Relaxed point defects in Ag2InGaTe2Se2 (C2)

Each is one defect in a periodic cell, named by the atoms that it adds and removes. Nearby atoms may have rearranged, and its site needn't be the most stable one. Unless it was free, the lattice is the bulk crystal's, which may come from another functional.

One Te vacancy (Ag12Ga6In6Se12Te11, charge +2), relaxed in r2SCAN+rVV10:
47
Lattice="8.9067 5.9254 4.4916 8.9067 -5.9254 4.4916 8.6755 0 -8.7232" pbc="T T T"
Te 13.216 1.563 -6.384
Se 11.086 -1.584 -4.404
Se 15.316 4.409 -4.405
Se 15.497 -1.521 -4.223
Ag 13.283 -0.102 -4.201
In 8.893 -0.46 -3.764
Te 8.795 1.781 -2.231
Ga 14.895 -2.396 -2.133
Ag 20.321 -2.352 -2.07
Te 13.146 1.627 -2.082
Ga 11.04 3.132 -2.144
Ag 15.413 3.173 -2.054
Ag 11.111 -2.892 -2.025
Te 17.674 1.619 -1.967
Ga 19.825 3.048 -2.004
Te 13.426 -4.463 -1.93
Se 6.633 -1.42 -0.147
Ag 8.856 -0.016 -0.125
Se 10.954 4.405 -0.06
Se 15.342 -1.372 -0.042
In 4.463 0.039 0.028
Se 11.05 -1.478 0.243
Ag 17.631 -0.094 0.17
In 22.103 0.037 0.168
In 13.135 0.099 0.229
Se 19.914 -1.417 0.344
Ag 13.187 5.668 0.273
Se 15.505 4.359 0.361
Ag 6.618 -2.778 2.097
Te 8.837 1.624 2.142
Te 13.176 -4.302 2.263
Ga 11.022 -2.837 2.264
Ag 15.339 -2.656 2.347
Te 17.647 1.592 2.335
Ga 6.663 3.066 2.262
Te 8.886 -4.299 2.368
Ga 15.453 3.017 2.412
Ag 11.047 3.27 2.402
Te 13.286 1.604 2.533
Ag 8.976 5.423 4.013
Se 10.932 -1.537 4.325
In 8.914 0.111 4.445
Ag 13.213 -0.3 4.588
In 17.714 -0.004 4.596
Se 15.563 -1.498 4.735
Se 11.214 4.496 4.778
Te 13.3 1.588 6.628

One Te vacancy (Ag12Ga6In6Se12Te11, charge -2), relaxed in r2SCAN+rVV10:
47
Lattice="8.9067 5.9254 4.4916 8.9067 -5.9254 4.4916 8.6755 0 -8.7232" pbc="T T T"
Ag 8.797 0.174 -7.936
Te 12.935 1.891 -6.518
In 8.915 0.091 -5.11
Ag 13.021 0.059 -4.463
Se 10.977 -1.586 -4.411
Se 15.417 4.54 -4.372
Se 15.323 -1.308 -4.175
Te 8.904 1.484 -2.419
Ga 16.022 -2.724 -2.184
Ag 18.512 -3.333 -2.142
Te 13.117 1.599 -2.102
Ga 10.924 3.084 -2.11
Te 13.656 -4.258 -2.043
Ag 11.235 -2.874 -2.016
Te 17.741 1.606 -2
Ga 19.934 3.065 -1.961
Ag 15.404 3.182 -2.009
Ag 8.827 -0.048 -0.115
Se 10.987 4.438 -0.056
Se 6.588 -1.481 -0.045
Se 15.409 -1.466 0.022
Ag 13.278 5.755 0
In 4.448 0.057 0.094
Ag 17.681 -0.11 0.218
In 13.271 -0.014 0.167
Se 19.924 -1.573 0.305
Se 11.064 -1.493 0.344
In 22.051 -0.019 0.311
Se 15.608 4.517 0.323
Te 13.215 -4.351 2.242
Te 8.748 1.644 2.154
Ag 6.73 -2.793 2.341
Ag 15.563 -2.828 2.336
Ga 6.589 3.162 2.334
Ga 15.508 3.171 2.318
Ga 11.043 -2.86 2.376
Te 13.355 1.624 2.442
Te 17.699 1.661 2.413
Ag 11.058 3.193 2.375
Te 8.965 -4.466 2.585
In 8.868 0.02 4.412
Se 10.946 -1.63 4.494
Ag 13.192 -0.247 4.519
Se 15.571 -1.509 4.713
In 17.717 0.003 4.66
Se 11.18 4.482 4.753
Te 13.365 1.512 6.678

One Te vacancy (Ag12Ga6In6Se12Te11, charge +1, atomic moments summing to 0.6 μB), relaxed in r2SCAN+rVV10:
47
Lattice="8.9067 5.9254 4.4916 8.9067 -5.9254 4.4916 8.6755 0 -8.7232" pbc="T T T"
Te 13.23 1.524 -6.31
Se 11.157 -1.504 -4.511
Se 15.355 4.391 -4.368
Se 15.606 -1.587 -4.258
Ag 13.415 -0.189 -4.109
In 9.001 -0.846 -3.105
Te 8.731 1.935 -2.46
Ga 14.778 -2.291 -2.176
Ag 11.038 -2.863 -2.145
Te 13.09 1.637 -2.08
Ga 10.967 3.153 -2.131
Ag 20.389 -2.343 -2.034
Te 17.709 1.661 -2.003
Ag 15.384 3.147 -1.991
Ga 19.892 3.075 -1.997
Te 13.383 -4.414 -1.908
Ag 8.825 0.09 -0.333
Se 6.609 -1.403 -0.179
Se 15.335 -1.285 -0.095
Se 11.018 4.485 -0.082
Ag 17.689 -0.065 0.134
In 4.443 0.056 0.058
Se 11.012 -1.473 0.231
In 13.099 0.106 0.221
In 22.162 0.065 0.201
Ag 13.286 5.697 0.318
Se 19.971 -1.371 0.358
Se 15.515 4.341 0.39
Ag 6.608 -2.78 2.031
Te 8.812 1.581 2.077
Ga 11.015 -2.83 2.248
Te 13.185 -4.26 2.298
Ag 15.299 -2.535 2.306
Ga 6.659 3.058 2.288
Ag 11.008 3.247 2.3
Te 8.884 -4.307 2.356
Te 17.561 1.55 2.351
Ga 15.34 2.999 2.382
Te 13.215 1.537 2.572
Ag 9.012 5.412 4.005
Se 10.884 -1.611 4.359
In 8.949 0.137 4.43
Ag 13.157 -0.387 4.627
In 17.714 -0.04 4.604
Se 11.25 4.437 4.704
Se 15.548 -1.506 4.774
Te 13.324 1.539 6.612

One Te vacancy (Ag12Ga6In6Se12Te11, charge -1, atomic moments summing to 0.7 μB), relaxed in r2SCAN+rVV10:
47
Lattice="8.9067 5.9254 4.4916 8.9067 -5.9254 4.4916 8.6755 0 -8.7232" pbc="T T T"
Ag 8.769 0.17 -7.963
Te 12.97 1.86 -6.489
In 8.918 0.187 -5.019
Se 10.922 -1.547 -4.436
Ag 13.035 0.022 -4.431
Se 15.419 4.553 -4.378
Se 15.368 -1.349 -4.164
Te 8.917 1.496 -2.381
Ag 18.429 -3.369 -2.226
Ga 15.845 -2.792 -2.192
Te 13.142 1.595 -2.113
Ga 10.955 3.088 -2.103
Te 13.566 -4.284 -2.04
Ag 11.193 -2.817 -2.013
Te 17.722 1.61 -1.982
Ga 19.9 3.074 -1.975
Ag 15.408 3.201 -2.023
Se 6.59 -1.473 -0.065
Ag 8.842 -0.065 -0.094
Se 15.486 -1.5 -0.027
Se 10.983 4.414 -0.033
Ag 13.238 5.763 0.046
In 13.306 -0.038 0.134
In 4.452 0.065 0.097
Ag 17.734 -0.104 0.227
Se 19.937 -1.598 0.302
In 22.042 -0.032 0.262
Se 15.611 4.57 0.282
Se 11.089 -1.487 0.372
Te 8.77 1.633 2.16
Te 13.219 -4.333 2.254
Ag 6.73 -2.792 2.316
Ag 15.565 -2.833 2.332
Ga 6.61 3.153 2.326
Ga 15.549 3.197 2.293
Ga 11.041 -2.866 2.398
Te 13.408 1.617 2.401
Te 17.715 1.656 2.404
Ag 11.088 3.167 2.409
Te 8.959 -4.46 2.583
In 8.899 0.034 4.432
Se 10.941 -1.654 4.543
Ag 13.204 -0.233 4.52
Se 15.576 -1.507 4.714
In 17.724 0.001 4.66
Se 11.147 4.51 4.754
Te 13.346 1.546 6.669

One Ga vacancy (Ag12Ga5In6Se12Te12, charge -3), loosely relaxed in r2SCAN+rVV10:
47
Lattice="8.9067 5.9254 4.4916 8.9067 -5.9254 4.4916 8.6755 0 -8.7232" pbc="T T T"
Ag 8.698 -0.02 -8.537
Te 13.177 1.663 -6.423
In 8.91 0.03 -4.5
Se 11.009 -1.553 -4.422
Ag 13.353 -0.219 -4.382
Se 15.302 4.499 -4.396
In 17.455 -0.077 -4.292
Se 15.497 -1.633 -4.007
Te 13.572 -4.12 -2.134
Ag 19.642 -2.957 -2.07
Te 13.119 1.544 -2.131
Te 8.858 1.563 -2.097
Ga 10.981 3.066 -2.111
Te 17.262 -4.204 -1.997
Ag 11.139 -2.959 -2.026
Te 17.707 1.548 -1.977
Ga 19.85 3.045 -1.981
Ag 15.404 3.143 -2.039
Se 6.564 -1.477 -0.087
Se 11.032 4.469 -0.088
Se 15.305 -1.606 -0.022
In 4.391 0.016 0.046
Ag 8.831 -0.111 0.085
Ag 17.458 -0.222 0.205
In 13.34 -0.047 0.178
Se 11.086 -1.482 0.298
Se 19.846 -1.534 0.347
Se 15.555 4.516 0.313
In 21.956 0.04 0.389
Te 13.226 -4.356 2.244
Te 8.807 1.663 2.238
Ga 11.074 -2.837 2.31
Ag 6.617 -2.667 2.332
Ag 15.504 -2.672 2.335
Te 17.639 1.637 2.297
Ga 6.652 3.151 2.317
Ag 11.065 3.24 2.299
Ga 15.496 3.161 2.31
Te 8.93 -4.344 2.366
Te 13.347 1.685 2.389
Se 11.063 -1.481 4.333
Ag 22.157 0.007 4.358
Ag 13.303 -0.122 4.488
In 17.764 0.022 4.557
Se 15.603 -1.473 4.737
Se 11.153 4.43 4.721
Te 13.304 1.532 6.7

One Ga vacancy (Ag12Ga5In6Se12Te12, charge -2, atomic moments summing to 0.7 μB), relaxed in r2SCAN+rVV10:
47
Lattice="8.9067 5.9254 4.4916 8.9067 -5.9254 4.4916 8.6755 0 -8.7232" pbc="T T T"
Ag 8.689 -0.04 -8.571
Te 13.116 1.66 -6.431
Se 10.979 -1.503 -4.456
In 8.828 0.032 -4.477
Ag 13.35 -0.211 -4.385
Se 15.324 4.463 -4.403
In 17.433 -0.068 -4.298
Se 15.482 -1.631 -4.019
Te 13.662 -4.176 -2.059
Te 17.157 -4.192 -2.065
Ag 19.596 -2.843 -2.05
Te 13.122 1.533 -2.132
Te 8.857 1.578 -2.104
Ga 10.996 3.062 -2.111
Ag 11.191 -2.846 -2.041
Te 17.701 1.531 -1.976
Te 21.974 1.557 -2.013
Ga 19.823 3.048 -1.984
Ag 15.406 3.115 -2.043
Se 6.59 -1.468 -0.087
Se 11.03 4.45 -0.08
Se 15.322 -1.611 -0.01
In 4.396 0 0.037
Ag 8.866 -0.115 0.067
Ag 17.461 -0.219 0.214
In 13.373 -0.029 0.188
Se 11.126 -1.486 0.296
Se 15.536 4.475 0.313
Se 19.87 -1.497 0.365
In 22.031 0.032 0.355
Te 8.784 1.647 2.22
Te 13.237 -4.354 2.25
Ga 11.077 -2.858 2.308
Ag 6.618 -2.661 2.322
Ag 15.502 -2.67 2.349
Te 17.713 1.636 2.301
Ga 6.619 3.134 2.29
Ga 15.539 3.144 2.335
Ag 11.06 3.212 2.311
Te 8.923 -4.339 2.353
Te 13.372 1.684 2.406
Se 11.034 -1.486 4.33
Ag 22.152 -0.051 4.414
Ag 13.279 -0.119 4.508
In 17.762 0.007 4.561
Se 15.581 -1.464 4.735
Se 11.14 4.432 4.715

One In vacancy (Ag12Ga6In5Se12Te12, charge -3), relaxed in r2SCAN+rVV10:
47
Lattice="8.9067 5.9254 4.4916 8.9067 -5.9254 4.4916 8.6755 0 -8.7232" pbc="T T T"
Te 13.153 1.689 -6.429
Se 10.926 -1.462 -4.437
Ag 13.263 -0.215 -4.38
Se 15.337 4.413 -4.416
In 8.756 0.021 -4.348
Se 15.59 -1.285 -3.972
Ag 19.83 -2.602 -2.311
Te 17.808 1.423 -2.31
Ga 15.326 -2.749 -2.163
Te 13.172 1.619 -2.167
Te 17.538 -4.244 -2.073
Ag 10.976 -2.788 -2.095
Ag 15.614 3.019 -2.052
Ga 11.02 3.117 -2.115
Te 13.262 -4.375 -2.03
Te 8.892 1.584 -2.024
Ga 19.721 3.025 -1.95
Se 6.616 -1.466 -0.049
Se 15.393 -1.499 -0.003
Ag 17.615 0.001 -0.026
Se 10.966 4.386 -0.008
In 4.403 -0.019 0.094
In 13.252 0.016 0.114
Ag 13.235 5.741 0.116
In 22.086 -0.029 0.152
Se 11.11 -1.494 0.252
Se 19.89 -1.484 0.331
Ag 8.868 0.046 0.28
Se 15.528 4.402 0.311
Ga 6.79 3 2.246
Te 13.233 -4.367 2.28
Te 8.972 -4.257 2.329
Te 17.593 1.572 2.288
Ag 10.816 2.963 2.319
Ag 15.498 -2.767 2.364
Ga 11.147 -2.741 2.393
Te 13.317 1.63 2.407
Ga 15.46 3.123 2.397
Ag 6.636 -2.638 2.531
Te 8.665 1.342 2.643
Se 10.882 -1.265 4.196
Ag 13.218 -0.228 4.549
Ag 8.915 5.824 4.486
In 17.731 0.007 4.594
Se 15.579 -1.481 4.742
Se 11.179 4.392 4.699
Te 13.331 1.642 6.665

One In vacancy (Ag12Ga6In5Se12Te12, charge -2, atomic moments summing to 0.6 μB), relaxed in r2SCAN+rVV10:
47
Lattice="8.9067 5.9254 4.4916 8.9067 -5.9254 4.4916 8.6755 0 -8.7232" pbc="T T T"
Te 13.182 1.661 -6.419
Se 10.906 -1.504 -4.48
Ag 13.251 -0.262 -4.38
Se 15.332 4.445 -4.408
In 8.764 0.024 -4.342
Se 15.593 -1.297 -3.97
Te 17.704 1.486 -2.395
Ag 19.84 -2.664 -2.296
Ga 15.336 -2.751 -2.157
Te 13.138 1.593 -2.186
Te 17.543 -4.252 -2.069
Ag 10.99 -2.769 -2.081
Ga 11.001 3.111 -2.104
Te 13.263 -4.361 -2.029
Te 8.87 1.579 -1.995
Ag 15.509 3.095 -2.033
Ga 19.726 3.053 -2.037
Ag 17.648 -0.034 -0.068
Se 6.616 -1.481 -0.029
Se 15.403 -1.483 -0.009
Se 10.978 4.389 -0.008
In 4.422 -0.004 0.075
In 13.263 0.034 0.122
Ag 13.235 5.753 0.113
In 22.064 -0.015 0.158
Se 11.119 -1.483 0.288
Se 19.896 -1.51 0.323
Ag 8.889 0.008 0.32
Se 15.523 4.421 0.313
Te 17.615 1.572 2.248
Te 13.218 -4.36 2.272
Te 8.941 -4.247 2.308
Ga 6.791 3.007 2.293
Ag 10.845 2.962 2.294
Ag 15.478 -2.768 2.358
Ga 11.124 -2.745 2.414
Te 13.342 1.637 2.415
Ga 15.482 3.131 2.395
Ag 6.594 -2.657 2.55
Te 8.72 1.353 2.783
Se 10.931 -1.281 4.24
Ag 13.275 -0.235 4.524
Ag 8.917 5.847 4.472
In 17.744 0.01 4.578
Se 11.177 4.424 4.649
Se 15.616 -1.517 4.757
Te 13.293 1.626 6.648

One interstitial Se atom (Ag12Ga6In6Se13Te12, charge -2), loosely relaxed in r2SCAN+rVV10:
49
Lattice="8.9067 5.9254 4.4916 8.9067 -5.9254 4.4916 8.6755 0 -8.7232" pbc="T T T"
Se 15.44 4.32 -4.694
Se 11.089 -1.299 -4.634
Ag 13.708 0 -4.478
In 17.672 0.08 -4.183
Se 15.679 -1.601 -4.071
In 8.895 0.053 -4.078
Ag 14.857 2.207 -2.981
Te 12.466 0.755 -2.159
Te 13.164 -3.93 -2.102
Ag 10.91 -2.289 -2.144
Te 17.463 -4.494 -2.005
Ga 15.455 -2.814 -1.965
Ag 19.649 -2.841 -1.956
Te 8.92 1.839 -1.977
Te 17.452 1.762 -1.969
Ga 19.729 3.08 -1.964
Ga 11.3 3.277 -2.014
Te 21.767 1.426 -1.819
Se 13.598 4.142 -1.777
Ag 8.964 -0.197 -0.134
Ag 13.107 -5.773 -0.01
Se 6.65 -1.498 0.127
Se 15.567 -1.501 0.095
In 4.439 -0.09 0.061
Se 10.827 4.572 0.1
Ag 17.694 0.072 0.194
Se 19.788 -1.494 0.321
In 13.415 -0.055 0.255
Se 11.184 -1.516 0.499
In 22.121 -0.241 0.555
Se 15.654 4.618 0.637
Ga 6.724 3.095 2.003
Te 8.805 1.474 2.135
Te 4.513 1.684 2.197
Te 13.113 -4.381 2.331
Ag 15.389 -2.889 2.348
Ag 10.999 3.122 2.274
Ag 6.359 -2.888 2.353
Te 13.435 1.739 2.372
Te 17.759 1.722 2.432
Te 8.796 -4.288 2.465
Ga 10.977 -2.854 2.475
Ga 15.629 3.207 2.509
Se 11.118 -1.471 4.478
Ag 13.271 0.062 4.532
Ag 8.974 5.687 4.485
Se 15.475 -1.41 4.554
In 17.624 0.073 4.658
Se 11.215 4.31 4.661

One interstitial Se atom (Ag12Ga6In6Se13Te12, charge -1, atomic moments summing to 0.7 μB), loosely relaxed in r2SCAN+rVV10:
49
Lattice="8.9067 5.9254 4.4916 8.9067 -5.9254 4.4916 8.6755 0 -8.7232" pbc="T T T"
Se 15.427 4.351 -4.683
Se 11.087 -1.344 -4.528
Ag 13.662 -0.067 -4.549
In 17.673 0.055 -4.172
In 8.899 0.068 -4.097
Se 15.655 -1.609 -4.048
Ag 14.899 2.298 -3.005
Te 12.632 0.908 -2.188
Ag 10.912 -2.475 -2.12
Te 17.475 -4.483 -2.009
Te 13.202 -4.05 -2.027
Ag 19.643 -2.816 -1.988
Te 8.939 1.813 -1.957
Te 17.469 1.766 -1.978
Ga 11.194 3.328 -2.029
Ga 15.46 -2.82 -1.948
Te 21.796 1.468 -1.853
Ga 19.738 3.094 -1.925
Se 13.531 4.167 -1.796
Ag 8.976 -0.192 -0.089
Se 6.644 -1.458 0.102
Se 15.544 -1.495 0.094
In 4.42 -0.073 0.058
Se 10.835 4.573 0.13
Ag 17.656 0.079 0.17
Se 19.764 -1.467 0.293
In 13.395 -0.044 0.265
Se 11.187 -1.522 0.425
In 22.088 -0.204 0.465
Se 15.681 4.558 0.58
Ga 6.703 3.082 2.023
Te 8.782 1.473 2.162
Te 4.487 1.694 2.195
Te 13.144 -4.361 2.316
Ag 15.425 -2.866 2.35
Ag 6.396 -2.848 2.329
Ag 10.965 3.118 2.322
Ga 10.99 -2.85 2.423
Te 13.401 1.744 2.388
Te 17.689 1.686 2.422
Te 8.809 -4.27 2.476
Ga 15.584 3.212 2.515
Se 11.129 -1.471 4.432
Ag 13.29 0.038 4.532
Ag 8.975 5.697 4.486
Se 15.494 -1.421 4.576
Ag 22.128 0.009 4.566
In 17.623 0.087 4.676
Se 11.208 4.329 4.702

One interstitial Te atom (Ag12Ga6In6Se12Te13, charge -2), loosely relaxed in r2SCAN+rVV10:
49
Lattice="8.9067 5.9254 4.4916 8.9067 -5.9254 4.4916 8.6755 0 -8.7232" pbc="T T T"
Se 10.993 -1.4 -4.707
Se 15.319 4.326 -4.298
In 17.643 0.033 -4.191
In 8.784 0.184 -4.156
Se 15.462 -1.42 -4.129
Ag 13.186 0.028 -4.127
Ag 17.593 5.506 -4.022
Te 13.385 2.009 -2.188
Ga 10.969 3.135 -2.231
Te 17.642 -4.377 -2.124
Te 13.319 -4.23 -2.138
Ga 15.52 -2.818 -2.126
Ag 11.13 -2.421 -2.13
Ga 19.988 3.035 -2.073
Te 17.867 1.496 -1.841
Ag 15.833 3.301 -1.847
Ag 19.902 -2.786 -1.738
Te 10.022 0.348 -1.663
In 12.796 -0.388 -0.767
Se 15.142 -1.447 -0.198
Se 6.384 -1.747 -0.12
Se 11.02 4.395 -0.071
In 4.379 -0.125 0.07
In 22.242 0.102 0.067
Se 20.062 -1.191 0.31
Ag 17.473 -0.237 0.405
Se 15.524 4.611 0.414
Ag 8.557 -0.581 0.528
Se 10.935 -1.756 0.791
Te 17.3 -2.926 1.542
Te 13.511 1.3 1.901
Te 8.885 1.594 2.218
Ag 11.356 2.938 2.195
Ga 15.433 2.978 2.24
Te 13.207 -4.427 2.344
Ag 6.98 -2.742 2.333
Te 4.609 1.568 2.279
Te 17.771 1.737 2.349
Ga 6.745 3.103 2.344
Te 8.998 -4.57 2.583
Ga 11.057 -2.988 2.747
Ag 15.158 -2.821 3.17
Ag 13.181 0.045 4.262
Ag 22.098 -0.062 4.483
Se 11.187 4.237 4.542
In 17.877 0.067 4.591
Se 11.108 -1.503 4.662
Se 15.583 -1.185 5.057
Te 13.516 1.659 6.515

One interstitial Te atom (Ag12Ga6In6Se12Te13, charge -1, atomic moments summing to 0.7 μB), loosely relaxed in r2SCAN+rVV10:
49
Lattice="8.9067 5.9254 4.4916 8.9067 -5.9254 4.4916 8.6755 0 -8.7232" pbc="T T T"
Se 10.974 -1.503 -4.56
Se 15.341 4.341 -4.266
Ag 13.159 -0.089 -4.197
In 8.816 0.127 -4.192
Se 15.475 -1.446 -4.126
Ag 17.585 5.596 -4.085
Te 13.422 1.909 -2.273
Ga 11.01 3.108 -2.236
Te 17.655 -4.367 -2.117
Te 13.33 -4.235 -2.124
Ga 15.517 -2.823 -2.117
Ag 11.101 -2.512 -2.002
Ga 20.005 3.026 -2.018
Te 17.892 1.479 -1.872
Ag 19.907 -2.76 -1.821
Ag 15.809 3.226 -1.836
Te 9.959 0.534 -1.654
In 12.905 -0.107 -0.375
Se 15.187 -1.454 -0.159
Se 6.381 -1.728 -0.132
Se 11.035 4.38 -0.102
In 4.364 -0.098 0.044
Ag 13.216 5.823 -0.044
In 22.242 0.097 0.082
Se 20.072 -1.253 0.303
Ag 17.516 -0.242 0.316
Se 15.542 4.582 0.389
Ag 8.493 -0.468 0.503
Se 10.937 -1.683 0.62
Te 17.26 -2.942 1.541
Te 13.438 1.415 2.056
Ga 15.481 3.003 2.238
Ag 11.254 3.062 2.225
Te 13.244 -4.436 2.278
Ag 6.966 -2.734 2.315
Te 4.585 1.55 2.279
Te 8.87 1.615 2.251
Te 17.743 1.669 2.327
Ga 6.707 3.077 2.395
Te 9.02 -4.532 2.489
Ga 11.103 -3 2.58
Ag 15.141 -2.808 3.189
Ag 13.203 -0.049 4.327
Se 11.098 -1.554 4.53
In 8.973 0.003 4.517
In 17.85 0.002 4.556
Se 11.171 4.283 4.624
Se 15.571 -1.22 5.098
Te 13.523 1.646 6.526

One interstitial Ag atom (Ag13Ga6In6Se12Te12, charge +1), relaxed in r2SCAN+rVV10:
49
Lattice="8.9067 5.9254 4.4916 8.9067 -5.9254 4.4916 8.6755 0 -8.7232" pbc="T T T"
Te 13.2 1.633 -6.353
Se 10.898 -1.491 -4.446
In 8.718 -0.021 -4.366
Se 15.4 4.475 -4.415
Ag 13.155 -0.175 -4.277
In 17.556 0.006 -4.221
Se 15.421 -1.507 -4.054
Te 13.2 1.615 -2.155
Ga 11.023 3.025 -2.185
Te 17.565 -4.353 -2.134
Ag 11.042 -2.764 -2.104
Te 8.898 1.547 -2.08
Te 13.278 -4.368 -1.964
Ga 15.41 -2.883 -2.048
Ag 19.804 -2.767 -1.981
Te 21.94 1.545 -2.029
Te 17.649 1.608 -1.955
Ag 15.42 3.245 -2.036
Ga 19.804 3.03 -1.932
Se 6.626 -1.501 -0.091
Se 10.873 4.368 -0.097
Se 15.401 -1.5 -0.031
Ag 8.86 -0.153 0.074
In 4.516 0.017 0.129
In 13.266 0.024 0.104
Ag 17.637 -0.168 0.152
In 22.109 -0.021 0.248
Ag 13.087 5.785 0.24
Se 11.128 -1.477 0.252
Se 15.427 4.487 0.334
Se 19.927 -1.478 0.357
Te 8.86 -4.196 2.249
Te 8.786 1.581 2.225
Te 17.651 1.642 2.249
Te 13.324 -4.211 2.344
Ga 11.086 -2.742 2.311
Ag 6.458 -2.65 2.31
Ag 15.694 -2.636 2.322
Ga 6.669 3.104 2.296
Ag 11.079 3.078 2.328
Ga 15.491 3.111 2.329
Ag 11.084 5.901 2.327
Te 13.386 1.589 2.395
Ag 9.002 5.822 4.349
Se 11.036 -1.49 4.385
Ag 13.274 -0.151 4.512
In 17.637 0.008 4.465
Se 15.528 -1.501 4.733
Se 11.262 4.402 4.737

One interstitial Ga atom (Ag12Ga7In6Se12Te12, charge +3), relaxed in r2SCAN+rVV10:
49
Lattice="8.9067 5.9254 4.4916 8.9067 -5.9254 4.4916 8.6755 0 -8.7232" pbc="T T T"
Se 10.926 -1.361 -4.705
In 8.75 0.068 -4.412
Se 15.317 4.519 -4.387
Ag 13.155 -0.055 -4.335
Se 15.263 -1.585 -4.052
In 17.274 -0.011 -4.028
Ag 11.072 -2.961 -2.715
Te 17.591 -4.303 -2.216
Te 13.168 1.678 -2.212
Ga 19.813 3.1 -2.15
Te 8.902 1.552 -2.071
Ga 15.414 -2.899 -2.023
Te 21.911 1.56 -2.034
Ga 10.985 3.086 -1.981
Ag 15.416 3.231 -2.031
Te 13.244 -4.321 -1.874
Te 17.662 1.663 -1.901
Ag 19.812 -2.927 -1.515
In 13.522 -0.015 -0.103
Se 15.551 -1.572 0.008
Se 6.48 -1.521 -0.002
Ag 8.686 -0.182 -0.004
In 4.352 0.013 -0.019
Se 10.942 4.321 0.112
Ag 17.672 -0.079 0.208
Ag 13.11 5.714 0.204
In 22.051 0.067 0.294
Se 15.483 4.534 0.318
Se 11.16 -1.278 0.471
Se 19.905 -1.406 0.564
Te 13.269 -4.281 2.245
Te 4.554 1.657 2.238
Ga 11.079 -2.941 2.345
Ag 6.577 -2.833 2.329
Te 8.588 1.464 2.29
Te 13.566 1.521 2.273
Te 17.653 1.675 2.346
Ag 11.058 2.822 2.308
Ga 6.533 3.326 2.263
Te 8.901 -4.281 2.378
Ag 15.567 -2.807 2.368
Ga 11.105 0.25 2.386
Ga 15.653 3.328 2.378
Se 11.004 -1.31 4.274
Ag 8.962 5.728 4.411
Ag 13.469 -0.082 4.532
Se 11.171 4.345 4.5
In 17.803 0.045 4.606
Se 15.662 -1.468 4.669

One interstitial In atom (Ag12Ga6In7Se12Te12, charge +3), relaxed in r2SCAN+rVV10:
49
Lattice="8.9067 5.9254 4.4916 8.9067 -5.9254 4.4916 8.6755 0 -8.7232" pbc="T T T"
Te 13.171 1.694 -6.365
Se 15.284 4.473 -4.502
Se 10.99 -1.466 -4.436
Ag 13.238 -0.092 -4.308
In 8.857 0.037 -4.339
Se 15.411 -1.508 -4.084
Ag 17.554 5.713 -4.129
Ag 15.328 2.718 -2.651
Te 17.6 -4.299 -2.087
Ag 11.114 -2.786 -2.136
Ga 15.454 -2.834 -2.071
Te 12.956 1.531 -2.058
Te 8.79 1.644 -2.072
Te 17.794 1.6 -2.103
Ga 10.862 3.203 -2.076
Te 13.348 -4.351 -1.959
Ag 19.807 -2.674 -2.024
Ga 19.931 3.209 -2.012
Se 15.346 -1.344 -0.056
In 15.508 1.695 -0.056
Se 11.023 4.459 -0.036
In 12.906 -0.299 0.098
Ag 8.806 0.027 0.125
In 4.344 0.114 0.096
Ag 13.318 5.7 0.127
Se 6.56 -1.331 0.187
In 22.033 0.05 0.214
Se 10.807 -1.681 0.315
Ag 17.793 0.124 0.269
Se 19.857 -1.435 0.366
Se 15.591 4.386 0.506
Te 13.242 -4.346 2.238
Ga 6.667 3.089 2.201
Ag 6.616 -2.856 2.346
Ag 15.431 -2.669 2.255
Te 13.544 1.591 2.263
Te 8.903 1.721 2.268
Ag 11.276 3.166 2.294
Ga 11.034 -2.977 2.386
Te 8.883 -4.404 2.456
Te 17.671 1.692 2.505
Ga 15.588 3.31 2.715
Se 11.117 -1.494 4.314
In 8.903 -0.123 4.322
Ag 13.35 -0.139 4.425
Se 11.18 4.442 4.643
Se 15.586 -1.519 4.666
In 17.737 -0.072 4.694
Te 13.256 1.557 6.612

One interstitial In atom (Ag12Ga6In7Se12Te12, charge +1), relaxed in r2SCAN+rVV10:
49
Lattice="8.9067 5.9254 4.4916 8.9067 -5.9254 4.4916 8.6755 0 -8.7232" pbc="T T T"
Se 15.358 4.42 -4.671
Se 11.073 -1.381 -4.506
Ag 13.49 -0.052 -4.49
In 8.895 0.005 -4.238
Se 15.554 -1.531 -4.034
Se 6.648 -1.205 -3.65
Ag 15.128 2.263 -3.164
Te 13.146 -4.064 -2.144
Ag 10.851 -2.457 -2.076
Te 12.809 1.273 -2.103
Te 17.464 -4.426 -2.047
Ga 15.416 -2.815 -1.981
Ag 19.686 -2.818 -1.955
Te 21.829 1.519 -2.038
Te 8.77 1.632 -2.002
Ga 10.879 3.09 -2.042
Ga 19.754 3.118 -1.972
Te 17.548 1.7 -1.926
In 14.23 4.378 -1.521
Ag 12.718 -5.628 0.045
Se 15.5 -1.436 0.007
Ag 8.879 -0.24 -0.004
Se 10.954 4.358 0.047
In 4.443 -0.085 0.056
Se 6.609 -1.555 0.158
Ag 17.747 -0.065 0.187
In 22.065 -0.032 0.234
In 13.312 -0.053 0.289
Se 11.143 -1.514 0.418
Se 19.92 -1.546 0.41
Ga 6.689 3.088 2.018
Te 8.79 1.526 2.171
Te 4.497 1.692 2.195
Ag 15.402 -2.772 2.251
Te 8.867 -4.324 2.407
Te 13.16 -4.311 2.357
Ag 6.487 -2.881 2.435
Ga 11.002 -2.841 2.443
Te 17.708 1.635 2.361
Te 13.388 1.667 2.444
Ag 11.02 3.077 2.424
Ga 15.565 3.081 2.593
Se 11.079 -1.485 4.458
Ag 13.322 -0.152 4.493
In 8.969 0.05 4.522
Ag 8.924 5.742 4.49
Se 15.606 -1.449 4.553
In 17.759 0.034 4.613
Se 11.167 4.408 4.705
